Relaxed structures from a DFT study of these cases:
- an inhibitor layer of (dimethylamino)dimethyl(octyl)silane (bound by SiMe2(nOct)(NMe2) → SiC12H28N* + ½ H2) on bare Cu(111)
- a full inhibitor layer of (dimethylamino)dimethyl(octyl)silane (bound by SiMe2(nOct)(NMe2) → SiC12H28N* + ½ H2) on bare Cu(111)

They can include metastable forms and reference structures, such as a clean host or a free molecule. Learned potentials proposed many of the starting structures, and made any amorphous part.

A slab (C12Cu108H28NSi), relaxed in r2SCAN+rVV10 with the first 54 atoms held:
150
Lattice="13.0813 0 0 -6.5407 11.3288 0 0 0 32.5" pbc="T T F"
Cu 2.907 0 6
Cu 7.267 0 6
Cu 11.628 0 6
Cu 0.727 1.259 6
Cu 5.087 1.259 6
Cu 9.448 1.259 6
Cu -1.454 2.518 6
Cu 2.907 2.518 6
Cu 7.267 2.518 6
Cu 0.727 3.776 6
Cu 5.087 3.776 6
Cu 9.448 3.776 6
Cu -1.454 5.035 6
Cu 2.907 5.035 6
Cu 7.267 5.035 6
Cu -3.634 6.294 6
Cu 0.727 6.294 6
Cu 5.087 6.294 6
Cu -1.454 7.553 6
Cu 2.907 7.553 6
Cu 7.267 7.553 6
Cu -3.634 8.811 6
Cu 0.727 8.811 6
Cu 5.087 8.811 6
Cu -5.814 10.07 6
Cu -1.453 10.07 6
Cu 2.907 10.07 6
Cu 1.454 0 8.056
Cu 5.814 0 8.056
Cu 10.174 0 8.056
Cu -0.727 1.259 8.056
Cu 3.634 1.259 8.056
Cu 7.994 1.259 8.056
Cu 1.454 2.518 8.056
Cu 5.814 2.518 8.056
Cu 10.174 2.518 8.056
Cu -0.727 3.776 8.056
Cu 3.634 3.776 8.056
Cu 7.994 3.776 8.056
Cu -2.907 5.035 8.056
Cu 1.454 5.035 8.056
Cu 5.814 5.035 8.056
Cu -0.727 6.294 8.056
Cu 3.634 6.294 8.056
Cu 7.994 6.294 8.056
Cu -2.907 7.553 8.056
Cu 1.454 7.553 8.056
Cu 5.814 7.553 8.056
Cu -5.087 8.811 8.056
Cu -0.727 8.811 8.056
Cu 3.634 8.811 8.056
Cu -2.907 10.07 8.056
Cu 1.454 10.07 8.056
Cu 5.814 10.07 8.056
Cu 2.171 1.246 10.087
Cu 6.532 1.245 10.091
Cu 10.89 1.245 10.096
Cu -0.007 2.499 10.086
Cu 4.366 2.522 10.115
Cu 8.716 2.507 10.089
Cu 2.186 3.785 10.135
Cu 6.533 3.77 10.097
Cu 10.892 3.766 10.093
Cu -0.012 5.024 10.086
Cu 4.332 5.023 10.147
Cu 8.696 5.026 10.121
Cu -2.188 6.285 10.091
Cu 2.182 6.26 10.134
Cu 6.526 6.279 10.102
Cu -0.007 7.546 10.087
Cu 4.367 7.51 10.126
Cu 8.716 7.54 10.093
Cu -2.188 8.801 10.099
Cu 2.171 8.797 10.086
Cu 6.534 8.798 10.086
Cu -4.366 10.058 10.095
Cu -0.011 10.062 10.097
Cu 4.345 10.055 10.085
Cu -2.19 11.316 10.092
Cu 2.169 11.317 10.096
Cu 6.529 11.312 10.095
Cu 0.712 1.235 12.127
Cu 5.081 1.229 12.129
Cu 9.441 1.237 12.141
Cu 2.893 2.476 12.105
Cu 7.283 2.468 12.108
Cu 11.603 2.496 12.126
Cu 0.674 3.746 12.097
Cu 9.432 3.757 12.133
Cu -1.479 5.022 12.126
Cu 0.672 6.292 12.107
Cu 9.444 6.286 12.136
Cu -1.474 7.543 12.137
Cu 2.891 7.559 12.103
Cu 7.278 7.571 12.113
Cu -3.639 8.801 12.142
Cu 0.712 8.797 12.128
Cu 5.085 8.8 12.097
Cu -1.464 10.055 12.139
Cu 2.89 10.06 12.131
Cu 7.264 10.059 12.13
Cu -3.644 11.306 12.135
Cu 0.716 11.303 12.141
Cu 5.072 11.306 12.122
Cu 5.091 3.741 12.157
Cu 7.275 5.031 12.174
Cu 5.1 6.254 12.23
Cu 2.831 5.028 12.349
C 5.642 5.098 13.908
H 5.564 4 14.091
H 6.64 5.343 14.311
H 3.727 8.017 14.359
H 0.222 0.815 14.544
H -0.774 3.062 14.55
H 5.092 10.126 14.5
H 1.752 3.174 14.554
N 2.789 5.018 14.558
H 3.506 3.017 14.701
H 0.7 5.3 14.692
H 1.641 6.798 14.71
H 6.259 8.033 14.832
H 9.856 3.243 14.972
C 2.645 3.617 15.008
Si 4.357 5.731 15.104
C 1.619 5.766 15.062
H 10.996 1.05 15.327
C 4.176 7.585 15.268
H -2.401 4.751 15.36
C 5.329 9.83 15.536
C 0.023 0.737 15.628
C -1.17 2.97 15.576
C 5.491 8.314 15.569
H -5.622 10.116 15.581
C 10.582 3.703 15.653
C 11.811 1.488 15.917
C 6.564 10.587 16.009
H 0.863 1.242 16.123
H 2.539 3.557 16.099
H 3.458 7.787 16.074
H 4.455 10.116 16.132
H -0.431 3.451 16.227
H 1.583 5.76 16.162
H 5.877 8.003 16.547
H 10.161 3.668 16.66
H 4.998 4.018 16.825
C 4.734 5.077 16.821
H 11.528 1.368 16.971
H 6.654 10.481 17.098
H 5.581 5.628 17.237
H 3.89 5.22 17.502
